Relaxed crystal structures

Sc2TcAu (Fm-3m), relaxed in r2SCAN:
{"group": "Fm-3m", "cell": {"a": 6.568}, "sites": [["Sc", "8c", 0.25, 0.25, 0.25], ["Tc", "4a", 0, 0, 0], ["Au", "4b", 0.5, 0.5, 0.5]]}

Sc2TcAg (Fm-3m), relaxed in r2SCAN:
{"group": "Fm-3m", "cell": {"a": 6.6}, "sites": [["Sc", "8c", 0.25, 0.25, 0.25], ["Tc", "4a", 0, 0, 0], ["Ag", "4b", 0.5, 0.5, 0.5]]}

Sc2TcCu (Fm-3m), relaxed in r2SCAN:
{"group": "Fm-3m", "cell": {"a": 6.444}, "sites": [["Sc", "8c", 0.25, 0.25, 0.25], ["Tc", "4a", 0, 0, 0], ["Cu", "4b", 0.5, 0.5, 0.5]]}

ScHfTcPt (F-43m), relaxed in r2SCAN:
{"group": "F-43m", "cell": {"a": 6.506}, "sites": [["Sc", "4c", 0.25, 0.25, 0.25], ["Hf", "4d", 0.75, 0.75, 0.75], ["Tc", "4a", 0, 0, 0], ["Pt", "4b", 0.5, 0.5, 0.5]]}

ScTaTcIr (F-43m), relaxed in r2SCAN:
{"group": "F-43m", "cell": {"a": 6.368}, "sites": [["Sc", "4c", 0.25, 0.25, 0.25], ["Ta", "4d", 0.75, 0.75, 0.75], ["Tc", "4a", 0, 0, 0], ["Ir", "4b", 0.5, 0.5, 0.5]]}

ScWTcOs (F-43m), relaxed in r2SCAN:
{"group": "F-43m", "cell": {"a": 6.289}, "sites": [["Sc", "4c", 0.25, 0.25, 0.25], ["W", "4d", 0.75, 0.75, 0.75], ["Tc", "4a", 0, 0, 0], ["Os", "4b", 0.5, 0.5, 0.5]]}

ScWTcRu (F-43m), relaxed in r2SCAN:
{"group": "F-43m", "cell": {"a": 6.275}, "sites": [["Sc", "4c", 0.25, 0.25, 0.25], ["W", "4d", 0.75, 0.75, 0.75], ["Tc", "4a", 0, 0, 0], ["Ru", "4b", 0.5, 0.5, 0.5]]}

ScMoTcOs (F-43m), relaxed in r2SCAN:
{"group": "F-43m", "cell": {"a": 6.285}, "sites": [["Sc", "4c", 0.25, 0.25, 0.25], ["Mo", "4d", 0.75, 0.75, 0.75], ["Tc", "4a", 0, 0, 0], ["Os", "4b", 0.5, 0.5, 0.5]]}

ScTaTcIr (Pmma), relaxed in r2SCAN:
{"group": "Pmma", "cell": {"a": 4.504, "b": 3.191, "c": 9.05}, "sites": [["Sc", "2e", 0.25, 0, 0.1252], ["Ta", "2e", 0.25, 0, 0.6207], ["Ir", "2f", 0.25, 0.5, 0.8673], ["Tc", "2f", 0.25, 0.5, 0.3802]]}

ScTaTcCo (F-43m), relaxed in r2SCAN:
{"group": "F-43m", "cell": {"a": 6.276}, "sites": [["Sc", "4c", 0.25, 0.25, 0.25], ["Ta", "4d", 0.75, 0.75, 0.75], ["Tc", "4a", 0, 0, 0], ["Co", "4b", 0.5, 0.5, 0.5]]}

Sc3TcOs4 (Im-3m), relaxed in PBEsol:
{"group": "Im-3m", "cell": {"a": 6.269}, "sites": [["Sc", "6b", 0, 0.5, 0.5], ["Tc", "2a", 0, 0, 0], ["Os", "8c", 0.25, 0.25, 0.25]]}

ScZrTcPt (F-43m), relaxed in r2SCAN:
{"group": "F-43m", "cell": {"a": 6.541}, "sites": [["Sc", "4c", 0.25, 0.25, 0.25], ["Zr", "4d", 0.75, 0.75, 0.75], ["Tc", "4a", 0, 0, 0], ["Pt", "4b", 0.5, 0.5, 0.5]]}

ScWTcOs (P4/nmm), relaxed in r2SCAN:
{"group": "P4/nmm", "origin": 2, "cell": {"a": 4.445, "c": 6.301}, "sites": [["Sc", "2c", 0.25, 0.25, 0.2501], ["W", "2c", 0.25, 0.25, 0.744], ["Tc", "2b", 0.75, 0.25, 0.5], ["Os", "2a", 0.75, 0.25, 0]]}

ScWTcOs (Pmma), relaxed in r2SCAN:
{"group": "Pmma", "cell": {"a": 4.499, "b": 3.134, "c": 8.967}, "sites": [["Sc", "2e", 0.25, 0, 0.1236], ["W", "2e", 0.25, 0, 0.6247], ["Os", "2f", 0.25, 0.5, 0.8594], ["Tc", "2f", 0.25, 0.5, 0.3857]]}

ScWTcOs (P4/nmm), relaxed in r2SCAN:
{"group": "P4/nmm", "origin": 2, "cell": {"a": 4.438, "c": 6.431}, "sites": [["Sc", "2a", 0.75, 0.25, 0], ["W", "2b", 0.75, 0.25, 0.5], ["Tc", "2c", 0.25, 0.25, 0.2672], ["Os", "2c", 0.25, 0.25, 0.7346]]}
